Relaxed structures from a DFT study of these cases:
- the reaction O-H* + Ru(tmm)(CO)3 → O-Ru(CO)3(tmm·H)* (Ru(tmm)(CO)3 = tricarbonyl(trimethylenemethane)ruthenium) at a full inhibitor layer of (dimethylamino)trimethylsilane (bound by SiMe3(NMe2) + H* → SiC3H9* + C2H7N; 2.7 per nm²), less one molecule per cell, on amorphous Al2O3 with 7.2 OH per nm²
- tricarbonyl(trimethylenemethane)ruthenium adsorbed on a full inhibitor layer of (dimethylamino)trimethylsilane (bound by SiMe3(NMe2) + H* → SiC3H9* + C2H7N; 2.7 per nm²), less one molecule per cell, on amorphous Al2O3 with 7.2 OH per nm²
- the reaction Ru(tmm)(CO)3 → Ru(tmm)(CO)2* + CO (Ru(tmm)(CO)3 = tricarbonyl(trimethylenemethane)ruthenium) at a full inhibitor layer of (dimethylamino)trimethylsilane (bound by SiMe3(NMe2) + H* → SiC3H9* + C2H7N; 2.7 per nm²), less one molecule per cell, on amorphous Al2O3 with 7.2 OH per nm²
- the reaction Ru(tmm)(CO)3 → Ru(tmm)(CO)2* + CO (Ru(tmm)(CO)3 = tricarbonyl(trimethylenemethane)ruthenium) at a full inhibitor layer of (dimethylamino)trimethylsilane (bound by SiMe3(NMe2) + H* → SiC3H9* + C2H7N; 2.7 per nm²) on amorphous Al2O3 with 7.2 OH per nm²
- the reaction O-H* + Ru(tmm)(CO)3 → O-Ru(CO)3(tmm·H)* (Ru(tmm)(CO)3 = tricarbonyl(trimethylenemethane)ruthenium) at a full inhibitor layer of (dimethylamino)trimethylsilane (bound by SiMe3(NMe2) + H* → SiC3H9* + C2H7N; 2.7 per nm²) on amorphous Al2O3 with 7.2 OH per nm²
- tricarbonyl(trimethylenemethane)ruthenium adsorbed on a full inhibitor layer of (dimethylamino)trimethylsilane (bound by SiMe3(NMe2) + H* → SiC3H9* + C2H7N; 2.7 per nm²) on amorphous Al2O3 with 7.2 OH per nm²

They can include metastable forms and reference structures, such as a clean host or a free molecule. Learned potentials proposed many of the starting structures, and made any amorphous part.

A slab (Al36C13H36O64RuSi2), relaxed in r2SCAN+rVV10 with the first 52 atoms held:
152
Lattice="10.3634 0 0 -0.0736 10.699 0 0 0 30" pbc="T T F"
H 0.559 4.656 6
H 9.607 0.713 6.199
H 5.632 10.403 6.731
O 0.467 5.129 6.829
O 9.748 10.666 6.761
H 9.216 6.821 7.071
O 5.081 10.394 7.52
H 5.85 3.325 7.611
H 1.074 0.032 7.696
O 8.667 6.339 7.703
O 9.895 2.857 7.856
O 7.309 9.059 7.923
O 7.394 1.112 8.008
O 5.21 2.731 8.013
O 2.407 3.369 8.13
Al 9.449 4.684 8.081
Al 1.776 5.05 8.104
O 2.843 6.349 8.106
Al 8.641 10.293 8.097
O 1.708 0.529 8.281
Al 1.059 2.227 8.485
Al 5.694 1.061 8.626
O 7.882 4.029 8.639
O 9.609 8.793 8.656
Al 8.473 2.212 8.85
Al 5.698 9.097 8.78
Al 8.071 7.672 8.858
O 3.776 9.044 9.201
Al 3.864 3.176 9.336
O 0.419 4.942 9.326
O 9.387 0.712 9.424
Al 3.141 7.388 9.432
O 4.031 1.361 9.509
O 6.329 7.542 9.528
Al 2.936 10.63 9.5
O 5.972 10.427 9.972
Al 6.879 4.149 10.114
O 0.801 2.328 10.245
O 5.134 4.168 10.174
Al 10.305 8.272 10.16
O 1.593 7.613 10.329
O 9.011 7.104 10.36
O 7.605 2.534 10.503
O 2.728 4.054 10.619
Al 0.226 0.58 10.739
O 4.096 6.629 10.674
Al 0.954 4.024 10.781
O 1.936 10.629 10.955
O 7.274 5.504 11.122
Al 5.875 6.843 11.183
O 9.971 9.604 11.252
Al 4.009 4.947 11.604
Al 5.88 10.119 11.641
Al 8.893 5.926 11.703
O 10.069 4.552 11.957
Al 8.009 1.811 12.088
Al 1.997 7.278 12.082
O 9.731 1.309 12.211
O 6.371 8.453 12.198
O 4.381 10.543 12.502
O 6.875 0.552 12.58
O 2.476 5.649 12.567
O 5.233 5.976 12.619
O 0.288 7.441 12.675
Al 2.546 10.393 12.688
O 4.495 3.595 12.792
Al 10.098 9.141 12.902
O 2.754 8.529 13.073
O 7.612 3.115 13.168
O 2.297 1.438 13.299
O 8.631 5.937 13.506
O 0.893 10.234 13.527
Al 0.377 1.218 13.728
Al 3.506 2.549 13.777
Al 6.017 3.339 13.789
Al 9.708 4.348 13.829
Al 7.075 8.52 13.879
Al 5.355 0.227 14.041
O 8.826 8.619 13.968
Al 2.261 5.397 14.301
Al 5.146 6.151 14.325
O 0.224 2.884 14.377
O 5.056 1.913 14.484
O 0.561 5.525 14.549
Al 9.963 7.053 14.452
H 1.617 3.337 14.826
O 2.582 3.71 14.792
O 6.503 7.151 14.803
O 6.623 9.999 14.794
O 6.044 4.718 14.905
O 3.502 6.547 14.878
Al 2.863 8.34 14.947
O 3.882 10.001 14.918
O 9.446 0.829 14.979
Al 7.65 5.628 15.087
O 1 8.048 15.191
O 8.651 4.162 15.335
Al 8.027 10.668 15.711
Al 9.244 2.519 15.777
O 8.86 6.759 15.936
H 3.922 10.077 15.889
H 0.857 8.325 16.106
O 7.619 1.633 16.277
H 8.534 7.592 16.326
H 5.12 1.315 16.722
O 3.078 8.555 16.7
H 2.953 2.267 16.832
O 8.376 9.483 16.917
H 7.013 1.911 16.969
O 10.098 2.611 17.277
H 0.624 5.615 17.299
H 3.135 7.783 17.264
C 5.047 0.963 17.745
O 5.105 5.194 17.674
C 2.846 1.898 17.845
H 8.128 5.133 17.876
H 0.477 0.345 17.988
H 1.926 4.607 17.95
H 1.07 9.407 17.97
H 5.807 0.272 18.088
C 4.928 4.199 18.213
C 0.946 5.039 18.172
C 3.734 0.882 18.303
H 1.856 1.971 18.263
H 7.601 3.585 18.548
Si 10.056 3.682 18.502
Si 8.955 9.475 18.461
C 0.353 10.065 18.471
H 9.418 7.034 18.575
C 8.33 4.394 18.651
H 1.062 5.723 19.017
H 7.95 0.916 19.137
H 7.781 7.397 19.12
C 8.817 7.748 19.138
Ru 4.486 2.614 19.193
H 0.702 10.184 19.5
H 8.154 4.868 19.619
C 7.944 10.607 19.551
C 3.68 0.58 19.696
H 6.931 10.226 19.705
C 0.031 2.827 20.134
H 4.346 10.605 20.111
H 2.725 0.611 20.202
H 0.954 2.245 20.155
H 9.157 7.72 20.177
H 9.572 2.149 20.374
C 5.977 2.582 20.401
C 3.416 3.61 20.418
H 8.407 10.694 20.537
H 0.093 3.563 20.94
O 6.818 2.566 21.176
O 2.808 4.227 21.164

A slab (Al36C6H30O61Si2), relaxed in r2SCAN+rVV10 with the first 52 atoms held:
135
Lattice="10.3634 0 0 -0.0736 10.699 0 0 0 27.5" pbc="T T F"
H 0.559 4.656 6
H 9.607 0.713 6.199
H 5.632 10.403 6.731
O 0.467 5.129 6.829
O 9.748 10.666 6.761
H 9.216 6.821 7.071
O 5.081 10.394 7.52
H 5.85 3.325 7.611
H 1.074 0.032 7.696
O 8.667 6.339 7.703
O 9.895 2.857 7.856
O 7.309 9.059 7.923
O 7.394 1.112 8.008
O 5.21 2.731 8.013
O 2.407 3.369 8.13
Al 9.449 4.684 8.081
Al 1.776 5.05 8.104
O 2.843 6.349 8.106
Al 8.641 10.293 8.097
O 1.708 0.529 8.281
Al 1.059 2.227 8.485
Al 5.694 1.061 8.626
O 7.882 4.029 8.639
O 9.609 8.793 8.656
Al 8.473 2.212 8.85
Al 5.698 9.097 8.78
Al 8.071 7.672 8.858
O 3.776 9.044 9.201
Al 3.864 3.176 9.336
O 0.419 4.942 9.326
O 9.387 0.712 9.424
Al 3.141 7.388 9.432
O 4.031 1.361 9.509
O 6.329 7.542 9.528
Al 2.936 10.63 9.5
O 5.972 10.427 9.972
Al 6.879 4.149 10.114
O 0.801 2.328 10.245
O 5.134 4.168 10.174
Al 10.305 8.272 10.16
O 1.593 7.613 10.329
O 9.011 7.104 10.36
O 7.605 2.534 10.503
O 2.728 4.054 10.619
Al 0.226 0.58 10.739
O 4.096 6.629 10.674
Al 0.954 4.024 10.781
O 1.936 10.629 10.955
O 7.274 5.504 11.122
Al 5.875 6.843 11.183
O 9.971 9.604 11.252
Al 4.009 4.947 11.604
Al 5.879 10.122 11.641
Al 8.893 5.927 11.702
O 10.065 4.55 11.953
Al 8.007 1.817 12.091
Al 1.993 7.276 12.081
O 9.727 1.311 12.204
O 6.369 8.455 12.198
O 4.38 10.545 12.5
O 6.87 0.559 12.579
O 2.479 5.65 12.568
O 5.236 5.975 12.621
O 0.281 7.434 12.668
Al 2.546 10.395 12.687
O 4.496 3.598 12.802
Al 10.097 9.138 12.902
O 2.746 8.53 13.072
O 7.609 3.122 13.176
O 2.299 1.437 13.298
O 8.623 5.927 13.508
O 0.889 10.236 13.527
Al 0.374 1.221 13.717
Al 3.507 2.546 13.788
Al 6.013 3.342 13.806
Al 9.698 4.341 13.824
Al 7.072 8.522 13.878
Al 5.357 0.234 14.039
O 8.823 8.612 13.963
Al 2.259 5.394 14.302
Al 5.143 6.158 14.324
O 0.22 2.885 14.361
Al 9.957 7.045 14.448
O 5.059 1.914 14.497
O 0.556 5.521 14.534
H 1.621 3.335 14.832
O 2.581 3.709 14.791
O 6.502 7.154 14.805
O 6.623 10.005 14.791
O 6.036 4.726 14.928
O 3.498 6.553 14.88
Al 2.851 8.344 14.946
O 3.888 9.999 14.908
O 9.427 0.836 14.952
Al 7.652 5.624 15.091
O 0.988 8.043 15.188
O 8.65 4.154 15.354
Al 8.035 10.663 15.703
Al 9.27 2.514 15.783
O 8.86 6.751 15.941
H 3.904 10.078 15.879
H 0.818 8.372 16.081
O 7.645 1.611 16.332
H 8.536 7.604 16.291
O 3.059 8.602 16.691
O 8.403 9.442 16.86
H 0.988 5.502 17.027
H 7.091 1.866 17.069
O 10.225 2.562 17.216
H 2.919 7.881 17.305
H 2.397 4.479 17.382
C 1.48 4.904 17.799
H 8.683 5.009 18.304
H 0.088 7.642 18.265
Si 0.308 3.57 18.408
H 0.711 9.3 18.401
Si 8.592 9.252 18.484
H 1.761 5.57 18.62
H 7.459 7.043 18.586
H 6.312 8.363 18.838
C -0.045 8.603 18.774
H 9.027 0.966 18.89
C 9.157 4.429 19.1
C 7.323 8.015 19.068
C 8.406 0.189 19.344
H 7.36 0.505 19.284
H 2.019 2.036 19.328
H 8.426 3.712 19.485
C 1.174 2.59 19.745
H 0.157 8.434 19.835
H 9.402 5.121 19.91
H 7.384 7.85 20.147
H 0.505 1.866 20.214
H 8.662 0.126 20.405
H 1.56 3.244 20.531

A slab (Al36C6H30O61Si2), relaxed in r2SCAN+rVV10 with the first 52 atoms held:
135
Lattice="10.3634 0 0 -0.0736 10.699 0 0 0 27.5" pbc="T T F"
H 0.559 4.656 6
H 9.607 0.713 6.199
H 5.632 10.403 6.731
O 0.467 5.129 6.829
O 9.748 10.666 6.761
H 9.216 6.821 7.071
O 5.081 10.394 7.52
H 5.85 3.325 7.611
H 1.074 0.032 7.696
O 8.667 6.339 7.703
O 9.895 2.857 7.856
O 7.309 9.059 7.923
O 7.394 1.112 8.008
O 5.21 2.731 8.013
O 2.407 3.369 8.13
Al 9.449 4.684 8.081
Al 1.776 5.05 8.104
O 2.843 6.349 8.106
Al 8.641 10.293 8.097
O 1.708 0.529 8.281
Al 1.059 2.227 8.485
Al 5.694 1.061 8.626
O 7.882 4.029 8.639
O 9.609 8.793 8.656
Al 8.473 2.212 8.85
Al 5.698 9.097 8.78
Al 8.071 7.672 8.858
O 3.776 9.044 9.201
Al 3.864 3.176 9.336
O 0.419 4.942 9.326
O 9.387 0.712 9.424
Al 3.141 7.388 9.432
O 4.031 1.361 9.509
O 6.329 7.542 9.528
Al 2.936 10.63 9.5
O 5.972 10.427 9.972
Al 6.879 4.149 10.114
O 0.801 2.328 10.245
O 5.134 4.168 10.174
Al 10.305 8.272 10.16
O 1.593 7.613 10.329
O 9.011 7.104 10.36
O 7.605 2.534 10.503
O 2.728 4.054 10.619
Al 0.226 0.58 10.739
O 4.096 6.629 10.674
Al 0.954 4.024 10.781
O 1.936 10.629 10.955
O 7.274 5.504 11.122
Al 5.875 6.843 11.183
O 9.971 9.604 11.252
Al 4.009 4.947 11.604
Al 5.874 10.12 11.64
Al 8.891 5.923 11.699
O 10.062 4.548 11.949
Al 8.008 1.815 12.091
Al 1.999 7.281 12.084
O 9.728 1.303 12.212
O 6.371 8.456 12.199
O 4.378 10.551 12.5
O 6.865 0.558 12.58
O 2.478 5.652 12.565
O 5.241 5.97 12.616
O 0.289 7.445 12.674
Al 2.545 10.392 12.687
O 4.493 3.596 12.804
Al 10.094 9.144 12.899
O 2.747 8.536 13.077
O 7.611 3.119 13.174
O 2.303 1.427 13.318
O 8.627 5.932 13.503
O 0.89 10.226 13.54
Al 0.375 1.215 13.733
Al 3.509 2.545 13.797
Al 6.016 3.343 13.805
Al 9.698 4.339 13.822
Al 7.081 8.521 13.879
Al 5.381 0.236 14.031
O 8.832 8.609 13.965
Al 2.261 5.403 14.304
Al 5.152 6.156 14.321
O 0.215 2.883 14.364
Al 9.964 7.044 14.434
O 5.064 1.911 14.498
O 0.554 5.511 14.529
H 1.628 3.344 14.844
O 2.585 3.716 14.798
O 6.511 7.153 14.801
O 6.645 10.005 14.791
O 6.043 4.726 14.926
O 3.514 6.554 14.862
O 3.962 9.945 14.915
O 9.438 0.836 14.976
Al 2.871 8.329 14.956
Al 7.656 5.632 15.091
O 1.024 7.989 15.216
O 8.65 4.164 15.348
Al 8.031 10.674 15.716
Al 9.257 2.525 15.779
O 8.873 6.757 15.935
H 4.057 9.934 15.884
H 0.989 7.875 16.176
O 7.62 1.632 16.3
H 8.558 7.594 16.327
O 3.134 8.422 16.717
O 8.395 9.5 16.921
H 7.007 1.916 16.978
H 0.633 5.579 17.09
O 10.169 2.585 17.239
H 0.885 9.779 17.156
H 2.637 8.976 17.319
H 2.112 4.682 17.474
C 1.161 5.04 17.881
H 0.638 0.556 18.034
C 0.534 10.167 18.117
H 8.301 4.817 18.36
Si 9.142 9.581 18.388
Si 0.102 3.611 18.465
H 9.671 7.154 18.526
H 1.392 5.743 18.685
H 1.216 9.853 18.911
H 8.362 1.09 19.085
C 8.843 4.268 19.136
C 9.126 7.877 19.136
H 8.104 7.504 19.249
C 8.299 0.078 19.49
H 1.955 2.298 19.475
H 8.202 3.454 19.486
H 7.171 10.502 19.582
C 1.006 2.707 19.831
H 8.992 4.953 19.973
H 9.586 7.883 20.128
H 0.415 1.876 20.225
H 8.724 0.102 20.497
H 1.227 3.382 20.661

A slab (Al36C13H36O64RuSi2), relaxed in r2SCAN+rVV10 with the first 52 atoms held:
152
Lattice="10.3634 0 0 -0.0736 10.699 0 0 0 30" pbc="T T F"
H 0.559 4.656 6
H 9.607 0.713 6.199
H 5.632 10.403 6.731
O 0.467 5.129 6.829
O 9.748 10.666 6.761
H 9.216 6.821 7.071
O 5.081 10.394 7.52
H 5.85 3.325 7.611
H 1.074 0.032 7.696
O 8.667 6.339 7.703
O 9.895 2.857 7.856
O 7.309 9.059 7.923
O 7.394 1.112 8.008
O 5.21 2.731 8.013
O 2.407 3.369 8.13
Al 9.449 4.684 8.081
Al 1.776 5.05 8.104
O 2.843 6.349 8.106
Al 8.641 10.293 8.097
O 1.708 0.529 8.281
Al 1.059 2.227 8.485
Al 5.694 1.061 8.626
O 7.882 4.029 8.639
O 9.609 8.793 8.656
Al 8.473 2.212 8.85
Al 5.698 9.097 8.78
Al 8.071 7.672 8.858
O 3.776 9.044 9.201
Al 3.864 3.176 9.336
O 0.419 4.942 9.326
O 9.387 0.712 9.424
Al 3.141 7.388 9.432
O 4.031 1.361 9.509
O 6.329 7.542 9.528
Al 2.936 10.63 9.5
O 5.972 10.427 9.972
Al 6.879 4.149 10.114
O 0.801 2.328 10.245
O 5.134 4.168 10.174
Al 10.305 8.272 10.16
O 1.593 7.613 10.329
O 9.011 7.104 10.36
O 7.605 2.534 10.503
O 2.728 4.054 10.619
Al 0.226 0.58 10.739
O 4.096 6.629 10.674
Al 0.954 4.024 10.781
O 1.936 10.629 10.955
O 7.274 5.504 11.122
Al 5.875 6.843 11.183
O 9.971 9.604 11.252
Al 4.009 4.947 11.604
Al 8.89 5.926 11.694
Al 5.951 10.142 11.657
O 10.073 4.557 11.967
Al 8.072 1.784 12.06
Al 1.96 7.261 12.067
O 9.811 1.356 12.212
O 6.335 8.415 12.18
O 7.223 0.346 12.457
O 4.445 10.597 12.499
O 2.475 5.652 12.593
O 5.225 5.957 12.619
O 0.247 7.453 12.684
Al 2.575 10.363 12.748
O 4.483 3.579 12.805
Al 10.049 9.173 12.9
O 2.727 8.492 13.024
O 7.584 3.036 13.186
O 2.276 1.44 13.319
O 8.618 5.929 13.501
O 0.876 10.209 13.566
Al 0.396 1.214 13.735
Al 3.477 2.557 13.792
Al 5.994 3.288 13.798
Al 9.718 4.347 13.831
Al 7.03 8.542 13.831
O 8.787 8.639 13.991
Al 5.048 0.114 14.209
Al 2.258 5.438 14.326
Al 5.131 6.159 14.312
O 0.212 2.881 14.409
Al 9.932 7.059 14.421
O 5.004 1.874 14.523
O 0.547 5.534 14.553
O 2.579 3.743 14.819
O 6.491 7.159 14.789
O 3.578 9.995 14.837
O 6.481 10.001 14.75
H 1.62 3.368 14.865
O 6.023 4.708 14.9
O 3.503 6.611 14.937
Al 2.816 8.409 14.916
O 9.412 0.819 14.975
Al 7.63 5.623 15.059
O 1.001 7.998 15.238
O 8.64 4.171 15.342
Al 7.991 0.003 15.601
Al 9.21 2.51 15.744
O 8.838 6.76 15.931
O 7.542 1.66 16.205
H 0.982 7.8 16.185
H 8.472 7.596 16.266
H 3.245 0.439 16.438
H 6.768 2.017 16.64
H 5.46 10.15 16.82
H 0.51 5.473 16.947
O 2.819 8.544 16.902
O 8.165 9.568 16.899
H 2.265 9.321 17.046
H 0.568 9.964 16.973
H 3.876 1.848 17.263
O 10.064 2.528 17.26
C 3.334 0.907 17.422
H 1.983 4.68 17.539
O 5.5 6.049 17.526
H 2.358 1.151 17.83
C 0.986 5.031 17.825
C 4.908 6.967 17.856
C 5.273 10.144 17.885
C 0.325 10.148 18.025
H 0.43 0.531 18.156
H 8.12 4.782 18.235
Si 8.95 9.556 18.331
C 4.175 0.1 18.355
Si 10.292 3.613 18.438
H 9.521 7.134 18.42
H 6.161 10.112 18.497
H 1.096 5.8 18.589
Ru 4.035 8.469 18.648
H 1.058 9.676 18.684
C 8.642 4.264 19.044
C 8.929 7.825 19.021
H 7.915 7.418 19.06
H 8.107 1.007 19.179
H 8.005 3.444 19.387
C 8.307 0.025 19.615
H 1.836 2.52 19.614
C 2.673 7.574 19.693
C 3.655 10.552 19.662
H 2.743 0.207 19.942
C 0.822 2.822 19.888
H 8.752 4.969 19.871
H 9.325 7.81 20.041
C 5.198 8.282 20.093
H 7.332 10.371 20.119
H 0.295 1.943 20.268
H 9.061 0.165 20.395
O 1.94 7.158 20.461
H 4.355 10.451 20.481
H 0.909 3.536 20.712
O 5.906 8.134 20.979

A slab (Al36C13H36O64RuSi2), relaxed in r2SCAN+rVV10 with the first 52 atoms held:
152
Lattice="10.3634 0 0 -0.0736 10.699 0 0 0 30" pbc="T T F"
H 0.559 4.656 6
H 9.607 0.713 6.199
H 5.632 10.403 6.731
O 0.467 5.129 6.829
O 9.748 10.666 6.761
H 9.216 6.821 7.071
O 5.081 10.394 7.52
H 5.85 3.325 7.611
H 1.074 0.032 7.696
O 8.667 6.339 7.703
O 9.895 2.857 7.856
O 7.309 9.059 7.923
O 7.394 1.112 8.008
O 5.21 2.731 8.013
O 2.407 3.369 8.13
Al 9.449 4.684 8.081
Al 1.776 5.05 8.104
O 2.843 6.349 8.106
Al 8.641 10.293 8.097
O 1.708 0.529 8.281
Al 1.059 2.227 8.485
Al 5.694 1.061 8.626
O 7.882 4.029 8.639
O 9.609 8.793 8.656
Al 8.473 2.212 8.85
Al 5.698 9.097 8.78
Al 8.071 7.672 8.858
O 3.776 9.044 9.201
Al 3.864 3.176 9.336
O 0.419 4.942 9.326
O 9.387 0.712 9.424
Al 3.141 7.388 9.432
O 4.031 1.361 9.509
O 6.329 7.542 9.528
Al 2.936 10.63 9.5
O 5.972 10.427 9.972
Al 6.879 4.149 10.114
O 0.801 2.328 10.245
O 5.134 4.168 10.174
Al 10.305 8.272 10.16
O 1.593 7.613 10.329
O 9.011 7.104 10.36
O 7.605 2.534 10.503
O 2.728 4.054 10.619
Al 0.226 0.58 10.739
O 4.096 6.629 10.674
Al 0.954 4.024 10.781
O 1.936 10.629 10.955
O 7.274 5.504 11.122
Al 5.875 6.843 11.183
O 9.971 9.604 11.252
Al 4.009 4.947 11.604
Al 8.889 5.926 11.693
Al 5.951 10.142 11.656
O 10.074 4.558 11.967
Al 8.072 1.783 12.06
Al 1.96 7.262 12.066
O 9.811 1.356 12.212
O 6.334 8.415 12.179
O 7.226 0.343 12.456
O 4.446 10.6 12.496
O 2.475 5.653 12.593
O 5.225 5.957 12.618
O 0.248 7.455 12.686
O 4.482 3.58 12.805
Al 2.576 10.364 12.751
Al 10.049 9.174 12.9
O 2.728 8.492 13.023
O 7.581 3.034 13.186
O 2.274 1.442 13.318
O 8.619 5.93 13.501
O 0.876 10.209 13.567
Al 0.395 1.214 13.736
Al 3.475 2.558 13.792
Al 5.992 3.289 13.8
Al 9.719 4.349 13.831
Al 7.03 8.544 13.829
O 8.787 8.641 13.991
Al 5.047 0.117 14.207
Al 2.258 5.441 14.326
Al 5.132 6.16 14.311
O 0.209 2.881 14.409
Al 9.932 7.061 14.421
O 5.002 1.876 14.523
O 0.547 5.535 14.554
O 6.478 10.002 14.749
O 2.58 3.745 14.821
O 6.492 7.161 14.785
O 3.571 10.002 14.828
H 1.623 3.37 14.87
O 6.022 4.709 14.902
O 3.505 6.613 14.936
Al 2.818 8.411 14.914
O 9.41 0.818 14.976
Al 7.63 5.625 15.059
O 1.005 7.996 15.241
O 8.639 4.172 15.342
Al 7.988 0.003 15.602
Al 9.209 2.51 15.742
O 8.838 6.762 15.93
O 7.54 1.662 16.204
H 0.989 7.786 16.186
H 8.469 7.597 16.265
H 3.222 0.45 16.426
H 6.772 2.016 16.651
H 5.457 10.216 16.825
O 2.832 8.554 16.899
O 8.146 9.567 16.902
H 0.486 5.486 16.955
H 2.269 9.325 17.038
H 0.558 9.893 16.96
H 3.83 1.876 17.238
O 10.064 2.53 17.258
C 3.301 0.93 17.406
H 1.967 4.701 17.538
O 5.577 6.126 17.525
H 2.321 1.163 17.808
C 0.968 5.042 17.829
C 4.963 7.029 17.854
C 5.263 10.208 17.889
C 0.313 10.135 17.999
H 0.401 0.525 18.067
H 8.105 4.766 18.24
C 4.15 0.143 18.349
Si 8.942 9.551 18.329
Si 10.287 3.614 18.438
H 9.485 7.122 18.413
H 6.148 10.191 18.506
H 1.075 5.806 18.597
Ru 4.051 8.509 18.644
H 1.049 9.711 18.685
C 8.633 4.252 19.048
C 8.917 7.823 19.026
H 7.9 7.429 19.095
H 8.124 1.012 19.183
H 8.003 3.428 19.394
C 8.317 0.028 19.617
H 1.849 2.55 19.61
C 2.707 7.577 19.682
C 3.624 10.586 19.652
H 2.704 0.225 19.924
C 0.826 2.823 19.883
H 8.74 4.959 19.874
H 9.339 7.808 20.035
C 5.201 8.345 20.101
H 7.344 10.381 20.128
H 0.317 1.925 20.242
H 9.079 0.161 20.392
O 1.983 7.134 20.444
H 4.319 10.497 20.477
H 0.89 3.524 20.72
O 5.9 8.218 20.997

A slab (Al36C6H30O61Si2), relaxed in r2SCAN+rVV10 with the first 52 atoms held:
135
Lattice="10.3634 0 0 -0.0736 10.699 0 0 0 27.5" pbc="T T F"
H 0.559 4.656 6
H 9.607 0.713 6.199
H 5.632 10.403 6.731
O 0.467 5.129 6.829
O 9.748 10.666 6.761
H 9.216 6.821 7.071
O 5.081 10.394 7.52
H 5.85 3.325 7.611
H 1.074 0.032 7.696
O 8.667 6.339 7.703
O 9.895 2.857 7.856
O 7.309 9.059 7.923
O 7.394 1.112 8.008
O 5.21 2.731 8.013
O 2.407 3.369 8.13
Al 9.449 4.684 8.081
Al 1.776 5.05 8.104
O 2.843 6.349 8.106
Al 8.641 10.293 8.097
O 1.708 0.529 8.281
Al 1.059 2.227 8.485
Al 5.694 1.061 8.626
O 7.882 4.029 8.639
O 9.609 8.793 8.656
Al 8.473 2.212 8.85
Al 5.698 9.097 8.78
Al 8.071 7.672 8.858
O 3.776 9.044 9.201
Al 3.864 3.176 9.336
O 0.419 4.942 9.326
O 9.387 0.712 9.424
Al 3.141 7.388 9.432
O 4.031 1.361 9.509
O 6.329 7.542 9.528
Al 2.936 10.63 9.5
O 5.972 10.427 9.972
Al 6.879 4.149 10.114
O 0.801 2.328 10.245
O 5.134 4.168 10.174
Al 10.305 8.272 10.16
O 1.593 7.613 10.329
O 9.011 7.104 10.36
O 7.605 2.534 10.503
O 2.728 4.054 10.619
Al 0.226 0.58 10.739
O 4.096 6.629 10.674
Al 0.954 4.024 10.781
O 1.936 10.629 10.955
O 7.274 5.504 11.122
Al 5.875 6.843 11.183
O 9.971 9.604 11.252
Al 4.009 4.947 11.604
Al 5.88 10.122 11.641
Al 8.894 5.926 11.702
O 10.065 4.55 11.953
Al 8.007 1.817 12.091
Al 1.993 7.276 12.081
O 9.727 1.311 12.205
O 6.368 8.454 12.198
O 4.381 10.542 12.502
O 6.872 0.557 12.579
O 2.479 5.651 12.568
O 5.235 5.975 12.62
O 0.281 7.434 12.669
Al 2.547 10.394 12.689
O 4.496 3.598 12.802
Al 10.097 9.137 12.901
O 2.746 8.529 13.073
O 7.609 3.121 13.177
O 2.3 1.436 13.3
O 8.623 5.926 13.508
O 0.888 10.235 13.528
Al 0.373 1.22 13.718
Al 3.508 2.546 13.788
Al 6.014 3.342 13.806
Al 9.697 4.339 13.825
Al 7.072 8.522 13.878
Al 5.356 0.234 14.041
O 8.823 8.611 13.963
Al 2.259 5.394 14.302
Al 5.142 6.158 14.324
O 0.22 2.884 14.362
Al 9.957 7.043 14.448
O 5.059 1.913 14.497
O 0.555 5.519 14.535
H 1.622 3.335 14.832
O 2.582 3.709 14.791
O 6.502 7.154 14.805
O 6.622 10.004 14.792
O 6.036 4.726 14.928
O 3.498 6.552 14.88
Al 2.85 8.342 14.946
O 3.885 10 14.909
O 9.427 0.836 14.953
Al 7.652 5.623 15.09
O 0.988 8.04 15.19
O 8.65 4.153 15.355
Al 8.037 10.66 15.704
Al 9.27 2.513 15.785
O 8.86 6.751 15.94
H 3.897 10.079 15.88
H 0.819 8.361 16.086
O 7.649 1.605 16.343
H 8.537 7.606 16.287
O 3.059 8.601 16.692
O 8.405 9.434 16.857
H 1.001 5.495 17.021
H 7.109 1.853 17.093
O 10.223 2.565 17.219
H 2.922 7.879 17.305
H 2.404 4.472 17.405
C 1.482 4.903 17.805
H 8.682 5.025 18.302
H 0.054 7.593 18.262
Si 0.302 3.574 18.411
H 0.708 9.239 18.405
Si 8.586 9.231 18.479
H 1.753 5.577 18.624
H 7.427 7.039 18.556
H 6.293 8.368 18.816
C 10.301 8.554 18.773
H 9.048 0.938 18.895
C 7.298 8.006 19.048
C 9.15 4.436 19.096
C 8.42 0.167 19.348
H 7.377 0.494 19.292
H 1.997 2.031 19.342
H 8.414 3.72 19.472
C 1.158 2.596 19.755
H 0.132 8.38 19.834
H 9.394 5.121 19.913
H 7.351 7.829 20.125
H 0.481 1.883 20.23
H 8.678 0.097 20.408
H 1.549 3.253 20.535
